Relaxed structures: Fd-3m MgRh2O4(100) on Fm-3m MgSe(100)

2 cells of MgRh2O4(100) on 5 of MgSe(100), with [010] along [01-3]; the film is strained by +1.1% and +1.1% in the plane and −1.5% along its normal. The learned potential PET-MAD placed the film on the substrate, for up to three pairs of terminations. DFT then relaxed up to 6 Å on each side of the interface, with the rest of the substrate held and the rest of the film rigid, and the same atoms of each slab alone.

The interface (57 Mg, 88 O, 44 Rh and 35 Se atoms), relaxed in r2SCAN+rVV10:
224
Lattice="3.8544 7.7089 0 -7.7089 3.8544 0 0 0 56" pbc="T T F"
Se -1.921 1.92 7.114
Se -5.775 5.774 7.114
Se -1.921 5.774 7.114
Se 1.933 5.774 7.114
Se -1.921 9.629 7.114
Mg -3.849 3.851 7.327
Mg 0.005 3.851 7.327
Mg -3.849 7.705 7.327
Mg 0.005 7.705 7.327
Mg -3.849 11.56 7.327
Mg -1.926 1.928 9.851
Mg -5.781 5.783 9.851
Mg -1.926 5.783 9.851
Mg 1.928 5.783 9.851
Mg -1.926 9.637 9.851
Se -3.856 3.852 9.958
Se -0.002 3.852 9.958
Se -3.856 7.706 9.958
Se -0.002 7.706 9.958
Se 3.853 7.706 9.958
Mg 0 0 12.646
Se -1.927 1.927 12.646
Mg -3.854 3.854 12.646
Mg 0 3.854 12.646
Se -5.782 5.782 12.646
Se -1.927 5.782 12.646
Se 1.927 5.782 12.646
Mg -3.854 7.709 12.646
Mg 0 7.709 12.646
Se -1.927 9.636 12.646
Se 0 0 15.371
Mg -1.927 1.927 15.371
Se -3.854 3.854 15.371
Se 0 3.854 15.371
Mg -5.782 5.782 15.371
Mg -1.927 5.782 15.371
Mg 1.927 5.782 15.371
Se -3.854 7.709 15.371
Se 0 7.709 15.371
Mg -1.927 9.636 15.371
Mg 0 0 18.096
Se -1.927 1.927 18.096
Mg -3.854 3.854 18.096
Mg 0 3.854 18.096
Se -5.782 5.782 18.096
Se -1.927 5.782 18.096
Se 1.927 5.782 18.096
Mg -3.854 7.709 18.096
Mg 0 7.709 18.096
Se -1.927 9.636 18.096
Mg -5.764 5.757 20.675
Mg -2.03 5.789 20.713
Se -3.97 7.71 20.685
Mg 1.977 5.81 20.766
Se -3.767 11.517 20.787
Mg -1.845 1.892 20.879
Se 0.086 7.696 20.926
Mg -1.964 9.544 20.865
Se -0.002 3.923 20.99
Se -3.889 3.829 21.054
Se -2.441 6.31 23.297
Se -0.922 1.716 23.548
Se -2.102 8.716 23.576
Mg -0.546 4.356 23.733
Mg 0.394 8.169 23.779
Mg -5.994 4.315 24.334
Se 1.494 5.933 24.359
Se -5.306 6.708 25.102
O -4.305 3.85 25.333
Rh -3.145 5.704 25.449
O -1.393 4.469 25.508
Rh 2.648 8.024 25.532
Mg -3.948 9.046 25.502
O -3.22 10.886 25.488
O 0.739 8.746 25.614
Mg -2.578 2.933 25.68
Mg 0.017 5.175 26.576
Mg -5.592 3.302 26.764
O -4.284 8.459 27.419
O -3.449 5.734 27.505
Rh -5.322 6.639 27.519
Rh -2.438 7.478 27.487
Rh -0.528 1.769 27.593
O 2.364 7.696 27.579
Rh 0.483 8.524 27.605
O -1.406 9.296 27.648
O -2.409 2.603 27.664
O 0.529 3.587 27.663
O -6.316 4.872 27.714
O -0.527 6.712 27.66
Mg 2.915 6.087 28.647
Mg -2.879 4.202 28.697
O -0.315 1.858 29.727
O -4.488 3.664 29.746
Rh 0.485 3.715 29.698
Rh -6.263 4.705 29.715
O 1.302 5.602 29.748
O -5.422 6.581 29.655
Rh -0.499 6.603 29.695
O -2.276 7.62 29.65
O 0.319 8.465 29.656
Rh -1.464 9.478 29.693
O -1.307 4.721 29.769
O -3.24 10.518 29.761
Mg -1.943 1.308 30.736
Mg -3.857 7.095 30.749
O -6.225 4.549 31.749
O -0.443 6.476 31.749
Rh -4.342 3.718 31.801
O 0.436 3.852 31.751
Rh -1.45 4.683 31.804
Rh 1.44 5.645 31.801
O -1.491 9.634 31.751
Rh -3.377 10.464 31.804
O -2.455 2.89 31.855
O -3.336 5.512 31.854
O 2.445 7.439 31.854
O -4.382 8.672 31.855
Mg 0.96 2.272 32.852
Mg -0.968 8.054 32.852
O -4.208 3.763 33.85
O 1.574 5.69 33.85
Rh -2.413 2.758 33.902
O -1.586 4.644 33.851
Rh -3.378 5.648 33.903
Rh 2.404 7.576 33.903
Rh -4.341 8.54 33.902
O -3.513 10.426 33.851
O -0.622 1.753 33.955
O -5.17 6.654 33.956
O -2.549 7.535 33.955
O 0.611 8.581 33.956
Mg -5.786 3.238 34.954
Mg -0.004 5.165 34.954
O -2.371 2.622 35.949
O -4.298 8.403 35.949
Rh -0.487 1.791 36.001
O -3.418 5.779 35.951
Rh -5.304 6.61 36.004
Rh -2.415 7.572 36.001
O 2.364 7.706 35.951
Rh 0.478 8.537 36.004
O 0.518 3.585 36.054
O -6.309 4.818 36.055
O -0.528 6.745 36.055
O -1.409 9.366 36.054
Mg -2.895 4.199 37.052
Mg 2.887 6.126 37.052
O -0.353 1.835 38.049
O -2.281 7.617 38.049
Rh 0.476 3.721 38.103
Rh -6.268 4.685 38.102
O -5.44 6.571 38.051
Rh -0.486 6.613 38.102
O 0.341 8.498 38.051
Rh -1.451 9.503 38.103
O -4.476 3.68 38.155
O -1.316 4.727 38.156
O 1.306 5.608 38.155
O -3.243 10.508 38.156
Mg -1.932 1.311 39.154
Mg -3.859 7.093 39.154
O -6.225 4.549 40.149
O -0.443 6.476 40.149
Rh -4.342 3.718 40.201
O 0.436 3.852 40.151
Rh -1.45 4.683 40.204
Rh 1.44 5.645 40.201
O -1.491 9.634 40.151
Rh -3.377 10.464 40.204
O -2.455 2.89 40.255
O -3.336 5.512 40.254
O 2.445 7.439 40.254
O -4.382 8.672 40.255
Mg 0.96 2.272 41.252
Mg -0.968 8.054 41.252
O -4.208 3.763 42.249
O 1.574 5.69 42.249
Rh -2.413 2.758 42.302
O -1.586 4.644 42.251
Rh -3.378 5.648 42.303
Rh 2.404 7.576 42.303
Rh -4.341 8.54 42.302
O -3.513 10.426 42.251
O -0.622 1.753 42.355
O -5.17 6.654 42.356
O -2.549 7.535 42.355
O 0.611 8.581 42.356
Mg -5.786 3.242 43.368
Mg -0.005 5.169 43.368
O -3.431 5.797 44.344
O 2.351 7.724 44.344
Rh -0.487 1.795 44.398
O -2.37 2.619 44.353
O -6.309 4.847 44.44
Rh -5.305 6.614 44.424
O -0.527 6.775 44.44
Rh -2.414 7.577 44.398
O -4.297 8.4 44.353
Rh 0.476 8.542 44.424
O 0.533 3.57 44.498
O -1.394 9.352 44.498
Mg -3.024 4.175 45.443
Mg 2.758 6.102 45.443
O -0.377 1.813 46.405
O -1.314 4.727 46.378
O -2.304 7.595 46.405
O -3.241 10.508 46.378
O -4.584 3.64 46.459
Rh 0.425 3.73 46.494
Rh -6.314 4.629 46.498
O 1.197 5.567 46.459
O -5.484 6.547 46.505
Rh -0.532 6.556 46.498
O 0.298 8.474 46.505
Rh -1.502 9.512 46.494
Mg -1.975 1.479 47.538
Mg -3.902 7.261 47.538
Rh -1.976 4.972 48.231
Rh -3.903 10.754 48.231
O -1.865 3.185 48.428
O -3.793 8.967 48.428
O -2.979 6.225 48.938
O 2.802 8.153 48.938

The strained slab of Fd-3m MgRh2O4(100) alone (22 Mg, 88 O and 44 Rh atoms), relaxed in r2SCAN+rVV10:
154
Lattice="3.8544 7.7089 0 -7.7089 3.8544 0 0 0 38.4" pbc="T T F"
O -1.285 5.199 7.357
O -3.462 10.86 7.551
O -4.435 4.483 7.756
Rh 2.595 7.711 7.805
O 0.844 8.351 7.88
Rh -2.926 5.44 8.022
Mg -5.709 3.284 8.633
Mg -0.095 5.102 8.844
Rh 0.502 8.525 9.736
Rh -0.509 1.699 9.796
O 0.547 3.529 9.795
Rh -5.259 6.55 9.771
Rh -2.451 7.536 9.775
O 2.378 7.66 9.784
O -1.388 9.345 9.77
O -2.336 2.501 9.937
O -6.311 4.769 9.858
O -3.406 5.77 9.892
O -0.511 6.72 9.85
O -4.276 8.289 9.865
Mg 2.952 6.049 10.827
Mg -2.862 4.09 10.883
O -0.308 1.874 11.817
O -5.429 6.569 11.764
O -2.232 7.635 11.801
O 0.323 8.503 11.847
Rh -1.441 9.512 11.846
O -4.486 3.676 11.934
Rh 0.505 3.73 11.856
Rh -6.255 4.69 11.864
O -1.277 4.731 11.923
O 1.322 5.617 11.921
Rh -0.461 6.624 11.871
O -3.228 10.536 11.932
Mg -1.931 1.329 12.893
Mg -3.836 7.115 12.896
O 0.456 3.871 13.916
O -6.205 4.568 13.914
O -0.424 6.495 13.914
O -1.471 9.653 13.916
O -2.435 2.909 14.02
Rh -4.322 3.737 13.966
Rh -1.43 4.702 13.969
O -3.317 5.531 14.019
Rh 1.46 5.664 13.966
O 2.465 7.458 14.019
O -4.362 8.691 14.02
Rh -3.357 10.483 13.969
Mg 0.979 2.291 15.017
Mg -0.948 8.073 15.017
O -4.188 3.782 16.015
O -1.566 4.663 16.016
O 1.593 5.709 16.015
O -3.493 10.445 16.016
O -0.602 1.772 16.12
Rh -2.394 2.777 16.067
Rh -3.358 5.667 16.068
O -5.151 6.673 16.121
O -2.529 7.554 16.12
Rh 2.423 7.595 16.068
Rh -4.321 8.559 16.067
O 0.631 8.6 16.121
Mg -5.766 3.257 17.119
Mg 0.015 5.184 17.119
O -2.351 2.641 18.114
O -3.398 5.798 18.116
O 2.383 7.725 18.116
O -4.278 8.422 18.114
Rh -0.468 1.81 18.166
O 0.538 3.604 18.219
O -6.29 4.837 18.22
Rh -5.284 6.629 18.169
O -0.508 6.764 18.22
Rh -2.395 7.592 18.166
Rh 0.497 8.556 18.169
O -1.39 9.385 18.219
Mg -2.875 4.218 19.217
Mg 2.906 6.145 19.217
O -0.334 1.854 20.215
O -5.42 6.59 20.216
O -2.261 7.636 20.215
O 0.361 8.518 20.216
O -4.456 3.7 20.32
Rh 0.496 3.74 20.268
Rh -6.248 4.704 20.267
O -1.296 4.746 20.321
O 1.325 5.627 20.32
Rh -0.467 6.632 20.267
Rh -1.431 9.522 20.268
O -3.223 10.527 20.321
Mg -1.912 1.33 21.319
Mg -3.839 7.112 21.319
O 0.456 3.871 22.316
O -6.205 4.568 22.314
O -0.424 6.495 22.314
O -1.471 9.653 22.316
O -2.435 2.909 22.42
Rh -4.322 3.737 22.366
Rh -1.43 4.702 22.369
O -3.317 5.531 22.419
Rh 1.46 5.664 22.366
O 2.465 7.458 22.419
O -4.362 8.691 22.42
Rh -3.357 10.483 22.369
Mg 0.979 2.291 23.417
Mg -0.948 8.073 23.417
O -4.188 3.782 24.415
O -1.566 4.663 24.416
O 1.593 5.709 24.415
O -3.493 10.445 24.416
O -0.602 1.772 24.52
Rh -2.394 2.777 24.467
Rh -3.358 5.667 24.468
O -5.151 6.673 24.521
O -2.529 7.554 24.52
Rh 2.423 7.595 24.468
Rh -4.321 8.559 24.467
O 0.631 8.6 24.521
Mg -5.767 3.261 25.533
Mg 0.015 5.188 25.533
O -2.35 2.638 26.518
O -3.411 5.816 26.509
O 2.371 7.743 26.509
O -4.278 8.42 26.518
Rh -0.467 1.814 26.563
O -6.289 4.866 26.605
Rh -5.286 6.633 26.59
O -0.508 6.794 26.605
Rh -2.394 7.596 26.563
Rh 0.496 8.561 26.59
O 0.553 3.589 26.663
O -1.375 9.371 26.663
Mg -3.004 4.194 27.608
Mg 2.778 6.121 27.608
O -1.294 4.746 28.543
O -3.222 10.527 28.543
O -0.358 1.832 28.57
O -4.565 3.659 28.624
O 1.217 5.586 28.624
O -2.285 7.614 28.57
Rh 0.445 3.75 28.659
Rh -6.294 4.648 28.663
O -5.464 6.566 28.67
Rh -0.513 6.575 28.663
O 0.318 8.494 28.67
Rh -1.482 9.531 28.659
Mg -1.955 1.498 29.703
Mg -3.883 7.28 29.703
Rh -1.956 4.992 30.396
Rh -3.883 10.773 30.396
O -1.846 3.204 30.593
O -3.773 8.986 30.593
O -2.959 6.244 31.103
O 2.822 8.172 31.103

The interface (57 Mg, 88 O, 44 Rh and 35 Se atoms), relaxed in r2SCAN+rVV10:
224
Lattice="3.8544 7.7089 0 -7.7089 3.8544 0 0 0 56" pbc="T T F"
Se -1.921 1.92 7.212
Se -5.775 5.774 7.212
Se -1.921 5.774 7.212
Se 1.933 5.774 7.212
Se -1.921 9.629 7.212
Mg -3.849 3.851 7.425
Mg 0.005 3.851 7.425
Mg -3.849 7.705 7.425
Mg 0.005 7.705 7.425
Mg -3.849 11.56 7.425
Mg -1.926 1.928 9.949
Mg -5.781 5.783 9.949
Mg -1.926 5.783 9.949
Mg 1.928 5.783 9.949
Mg -1.926 9.637 9.949
Se -3.856 3.852 10.055
Se -0.002 3.852 10.055
Se -3.856 7.706 10.055
Se -0.002 7.706 10.055
Se 3.853 7.706 10.055
Mg 0 0 12.743
Se -1.927 1.927 12.743
Mg -3.854 3.854 12.743
Mg 0 3.854 12.743
Se -5.782 5.782 12.743
Se -1.927 5.782 12.743
Se 1.927 5.782 12.743
Mg -3.854 7.709 12.743
Mg 0 7.709 12.743
Se -1.927 9.636 12.743
Se 0 0 15.468
Mg -1.927 1.927 15.468
Se -3.854 3.854 15.468
Se 0 3.854 15.468
Mg -5.782 5.782 15.468
Mg -1.927 5.782 15.468
Mg 1.927 5.782 15.468
Se -3.854 7.709 15.468
Se 0 7.709 15.468
Mg -1.927 9.636 15.468
Mg 0 0 18.194
Se -1.927 1.927 18.194
Mg -3.854 3.854 18.194
Mg 0 3.854 18.194
Se -5.782 5.782 18.194
Se -1.927 5.782 18.194
Se 1.927 5.782 18.194
Mg -3.854 7.709 18.194
Mg 0 7.709 18.194
Se -1.927 9.636 18.194
Mg 1.982 5.78 20.802
Se -3.878 3.826 20.95
Se -7.674 3.853 20.941
Se -0.024 3.875 20.888
Mg -1.987 5.779 20.914
Se -3.85 7.701 20.855
Mg -1.963 1.901 20.979
Mg -5.742 5.822 20.959
Se 0.003 7.64 20.983
Mg -1.936 9.537 21.013
Mg 0.044 3.793 23.492
Se 2.148 5.569 23.488
Mg -4.17 3.777 23.631
Mg -3.828 11.531 23.635
Se -1.992 1.899 23.667
Se -5.899 5.774 23.662
Se -1.912 5.925 23.713
Se -1.883 9.527 23.827
Mg 0.193 7.615 23.89
O -0.329 3.781 25.37
Rh -2.176 4.307 25.469
O -4.15 4.461 25.548
Mg -4.022 6.556 25.459
O 0.898 7.044 25.686
Rh 2.445 5.851 25.794
O -3.825 8.377 26.166
Mg -1.971 8.971 26.387
Mg 0.246 3.198 27.036
Rh -4.694 4.516 27.5
Rh -1.945 5.642 27.546
O -2.761 3.802 27.582
O -6.561 5.438 27.561
O -3.835 6.281 27.561
Rh 0.865 6.865 27.617
O -1.066 7.548 27.559
Rh 3.784 7.578 27.593
O -2.027 10.521 27.588
O -0.026 5.02 27.698
O 2.019 8.485 27.777
O 2.654 6.003 27.852
Mg -4.284 8.055 28.384
Mg -2.425 2.296 28.753
O -7.517 3.847 29.588
O -4.933 4.62 29.558
Rh -6.672 5.684 29.62
Rh -1.003 7.634 29.635
Rh -1.945 10.481 29.626
O -0.75 2.867 29.671
O 1.835 3.729 29.655
Rh 0.029 4.773 29.678
O -1.764 5.763 29.667
O 0.787 6.655 29.667
O -2.792 8.611 29.677
O -0.186 9.491 29.714
Mg -3.38 5.215 30.672
Mg 2.433 7.133 30.655
O 0.941 1.97 31.682
Rh -0.945 2.801 31.735
O 0.061 4.594 31.68
Rh -5.765 7.618 31.733
O -0.986 7.752 31.682
Rh -2.872 8.582 31.735
Rh 0.017 9.545 31.733
O -1.866 10.376 31.68
O -1.951 1.008 31.786
O -2.832 3.63 31.785
O -3.878 6.79 31.786
O -4.759 9.411 31.785
Mg -6.245 4.244 32.783
Mg -0.463 6.172 32.783
O -3.704 1.881 33.781
O -1.081 2.762 33.782
Rh -2.874 3.766 33.834
Rh -3.836 6.658 33.833
O -5.631 7.662 33.781
O -3.009 8.544 33.782
Rh 1.945 8.585 33.833
Rh -4.801 9.548 33.834
O -4.666 4.772 33.887
O -2.044 5.653 33.886
O 1.116 6.699 33.887
O 3.737 7.58 33.886
Mg 0.5 3.283 34.885
Mg -1.427 9.065 34.885
O -2.914 3.897 35.882
Rh -4.8 4.728 35.935
Rh -1.91 5.691 35.932
O 2.868 5.824 35.882
O -3.793 6.521 35.88
Rh 0.982 6.655 35.935
O 1.988 8.449 35.88
Rh -3.837 11.472 35.932
O -5.805 2.936 35.986
O -0.023 4.863 35.986
O -6.686 5.557 35.985
O -0.905 7.484 35.985
Mg -2.39 2.317 36.983
Mg -4.318 8.099 36.983
O -7.558 3.808 37.981
O -4.936 4.689 37.982
Rh 0.018 4.731 38.033
Rh -6.728 5.694 38.034
O -1.776 5.735 37.981
O 0.846 6.617 37.982
Rh -0.946 7.621 38.034
Rh -1.909 10.512 38.033
O -0.811 2.845 38.087
O 1.81 3.726 38.086
O -2.739 8.626 38.087
O -0.117 9.507 38.086
Mg -3.354 5.211 39.085
Mg 2.427 7.138 39.085
O 0.941 1.97 40.082
Rh -0.945 2.801 40.135
O 0.061 4.594 40.08
Rh -5.765 7.618 40.133
O -0.986 7.752 40.082
Rh -2.872 8.582 40.135
Rh 0.017 9.545 40.133
O -1.866 10.376 40.08
O -1.951 1.008 40.186
O -2.832 3.63 40.185
O -3.878 6.79 40.186
O -4.759 9.411 40.185
Mg -6.245 4.244 41.183
Mg -0.463 6.172 41.183
O -3.704 1.881 42.181
O -1.081 2.762 42.182
Rh -2.874 3.766 42.234
Rh -3.836 6.658 42.233
O -5.631 7.662 42.181
O -3.009 8.544 42.182
Rh 1.945 8.585 42.233
Rh -4.801 9.548 42.234
O -4.666 4.772 42.287
O -2.044 5.653 42.286
O 1.116 6.699 42.287
O 3.737 7.58 42.286
Mg 0.501 3.298 43.296
Mg -1.427 9.079 43.296
O -5.825 2.96 44.346
O -2.931 3.916 44.276
Rh -4.814 4.731 44.339
O -0.044 4.887 44.346
Rh -1.922 5.692 44.325
O 2.851 5.843 44.276
O -3.801 6.524 44.279
Rh 0.968 6.658 44.339
O 1.98 8.451 44.279
Rh -3.849 11.474 44.325
O -6.681 5.53 44.355
O -0.899 7.457 44.355
Mg -2.515 2.297 45.337
Mg -4.443 8.079 45.337
O 1.683 3.695 46.301
O -0.244 9.477 46.301
Rh 0.884 1.871 46.408
O -0.875 2.83 46.402
O -5.018 4.693 46.419
Rh -0.04 4.704 46.446
O -1.844 5.736 46.36
O 0.764 6.62 46.419
Rh -1.043 7.653 46.408
O -2.803 8.612 46.402
Rh -1.967 10.486 46.446
O -3.771 11.517 46.36
Mg -3.466 5.393 47.407
Mg 2.316 7.32 47.407
O -0.211 4.28 48.311
O -2.139 10.062 48.311
Rh -0.772 2.53 48.393
Rh -2.699 8.312 48.393
O -1.501 0.908 48.795
O -3.428 6.69 48.795

The strained slab of Fd-3m MgRh2O4(100) alone (22 Mg, 88 O and 44 Rh atoms), relaxed in r2SCAN+rVV10:
154
Lattice="3.8544 7.7089 0 -7.7089 3.8544 0 0 0 38.4" pbc="T T F"
O -1.061 3.198 7.432
O -2.989 8.978 7.432
Rh -2.719 3.92 7.74
Rh -4.647 9.7 7.74
O -4.476 4.518 7.861
O 1.305 6.444 7.861
Mg 0.244 3.095 8.804
Mg -1.683 8.876 8.805
O -2.916 3.765 9.723
Rh -4.804 4.626 9.723
Rh 0.977 6.553 9.723
O -4.843 9.547 9.724
O -0.03 4.749 9.819
O -6.697 5.433 9.78
Rh -1.969 5.532 9.772
O -0.915 7.36 9.78
O -1.958 10.531 9.819
Rh -3.896 11.314 9.772
O -3.8 6.33 9.918
O 1.982 8.257 9.917
Mg -2.41 2.156 10.846
Mg -4.338 7.938 10.846
O -4.987 4.627 11.824
Rh -6.756 5.639 11.843
O -1.776 5.705 11.791
O 0.795 6.554 11.825
Rh -0.974 7.567 11.844
O -3.703 11.487 11.791
O -0.843 2.799 11.898
O 1.759 3.67 11.913
Rh -0.009 4.679 11.852
O -2.77 8.581 11.898
O -0.168 9.451 11.913
Rh -1.936 10.461 11.852
Mg -3.398 5.179 12.879
Mg 2.384 7.106 12.879
O 0.908 1.937 13.897
Rh -0.978 2.767 13.95
O 0.028 4.561 13.895
Rh -5.798 7.584 13.947
O -1.019 7.718 13.897
Rh -2.905 8.549 13.95
Rh -0.016 9.512 13.947
O -1.899 10.342 13.895
O -2.865 3.596 14
O -3.911 6.757 14.001
O 1.871 8.684 14.001
O -4.792 9.378 14
Mg -6.278 4.211 14.998
Mg -0.496 6.138 14.998
O -1.114 2.729 15.997
Rh -2.907 3.733 16.049
Rh -3.869 6.624 16.048
O -5.664 7.629 15.996
O -3.041 8.51 15.997
Rh 1.912 8.552 16.048
Rh -4.834 9.515 16.049
O 0.118 9.556 15.996
O -4.699 4.738 16.102
O -2.077 5.619 16.101
O 1.083 6.666 16.102
O 3.705 7.547 16.101
Mg 0.467 3.25 17.1
Mg -1.46 9.032 17.1
O -2.946 3.864 18.097
Rh -4.832 4.694 18.15
Rh -1.943 5.657 18.148
O 2.835 5.791 18.097
O -3.826 6.488 18.095
Rh 0.949 6.622 18.15
O 1.955 8.415 18.095
Rh -3.87 11.439 18.148
O -0.056 4.829 18.201
O -6.719 5.524 18.2
O -0.938 7.451 18.2
O -1.984 10.611 18.201
Mg -2.423 2.284 19.198
Mg -4.351 8.065 19.198
O -4.969 4.656 20.197
Rh -0.015 4.697 20.248
Rh -6.761 5.66 20.249
O -1.809 5.702 20.196
O 0.813 6.583 20.197
Rh -0.979 7.587 20.249
Rh -1.942 10.479 20.248
O -3.736 11.483 20.196
O -0.844 2.811 20.302
O 1.777 3.692 20.301
O -2.772 8.593 20.302
O -0.15 9.474 20.301
Mg -3.387 5.177 21.3
Mg 2.394 7.104 21.3
O 0.908 1.937 22.297
Rh -0.978 2.767 22.35
O 0.028 4.561 22.295
Rh -5.798 7.584 22.347
O -1.019 7.718 22.297
Rh -2.905 8.549 22.35
Rh -0.016 9.512 22.347
O -1.899 10.342 22.295
O -2.865 3.596 22.4
O -3.911 6.757 22.401
O 1.871 8.684 22.401
O -4.792 9.378 22.4
Mg -6.278 4.211 23.398
Mg -0.496 6.138 23.398
O -1.114 2.729 24.397
Rh -2.907 3.733 24.449
Rh -3.869 6.624 24.448
O -5.664 7.629 24.395
O -3.041 8.51 24.397
Rh 1.912 8.552 24.448
Rh -4.834 9.515 24.449
O 0.118 9.556 24.395
O -4.699 4.738 24.502
O -2.077 5.619 24.501
O 1.083 6.666 24.502
O 3.705 7.547 24.501
Mg 0.468 3.264 25.512
Mg -1.459 9.046 25.512
O -2.964 3.882 26.491
Rh -1.955 5.659 26.54
O 2.818 5.809 26.491
O -3.834 6.49 26.494
O 1.947 8.418 26.494
Rh -3.882 11.441 26.54
Rh -4.846 4.697 26.554
O -0.076 4.853 26.561
O -6.714 5.497 26.57
Rh 0.935 6.624 26.554
O -0.932 7.424 26.57
O -2.004 10.635 26.561
Mg -2.548 2.264 27.552
Mg -4.476 8.046 27.552
O 1.65 3.662 28.517
O -0.277 9.443 28.517
Rh 0.851 1.837 28.623
O -0.908 2.796 28.617
O -5.05 4.659 28.634
O -1.876 5.702 28.575
O 0.731 6.586 28.634
Rh -1.076 7.619 28.623
O -2.835 8.578 28.617
O -3.804 11.484 28.575
Rh -0.073 4.671 28.661
Rh -2 10.452 28.661
Mg -3.498 5.359 29.622
Mg 2.283 7.286 29.622
O -0.244 4.246 30.526
O -2.171 10.028 30.526
Rh -0.805 2.496 30.608
Rh -2.732 8.278 30.608
O -1.534 0.875 31.01
O -3.461 6.657 31.01
